Relaxed crystal structures

ScNiAl4 (Cmcm), relaxed in r2SCAN:
{"group": "Cmcm", "cell": {"a": 3.955, "b": 14.854, "c": 6.54}, "sites": [["Sc", "4c", 0, 0.378, 0.25], ["Ni", "4c", 0, 0.728, 0.25], ["Al", "4a", 0, 0, 0], ["Al", "4c", 0, 0.5728, 0.25], ["Al", "8f", 0, 0.1862, 0.0514]]}

YMgNiAl3 (Cmcm), relaxed in r2SCAN:
{"group": "Cmcm", "cell": {"a": 4.09, "b": 15.873, "c": 6.655}, "sites": [["Y", "4c", 0, 0.3746, 0.25], ["Ni", "4c", 0, 0.7271, 0.25], ["Mg", "4a", 0, 0, 0], ["Al", "4c", 0, 0.5812, 0.25], ["Al", "8f", 0, 0.1911, 0.0543]]}

LuMgNiAl3 (Cmcm), relaxed in r2SCAN:
{"group": "Cmcm", "cell": {"a": 4.03, "b": 15.624, "c": 6.657}, "sites": [["Lu", "4c", 0, 0.3722, 0.25], ["Ni", "4c", 0, 0.729, 0.25], ["Mg", "4a", 0, 0, 0], ["Al", "4c", 0, 0.5799, 0.25], ["Al", "8f", 0, 0.1896, 0.0542]]}

CaMgNiAl3 (Cmcm), relaxed in r2SCAN:
{"group": "Cmcm", "cell": {"a": 4.052, "b": 16.146, "c": 6.832}, "sites": [["Ca", "4c", 0, 0.3753, 0.25], ["Ni", "4c", 0, 0.7306, 0.25], ["Mg", "4a", 0, 0, 0], ["Al", "4c", 0, 0.5859, 0.25], ["Al", "8f", 0, 0.1937, 0.0575]]}

CaMgNiAl2Si (Cmcm), relaxed in r2SCAN:
{"group": "Cmcm", "cell": {"a": 4.061, "b": 15.58, "c": 6.75}, "sites": [["Ca", "4c", 0, 0.3784, 0.25], ["Ni", "4c", 0, 0.7257, 0.25], ["Mg", "4a", 0, 0, 0], ["Si", "4c", 0, 0.5822, 0.25], ["Al", "8f", 0, 0.1909, 0.0557]]}
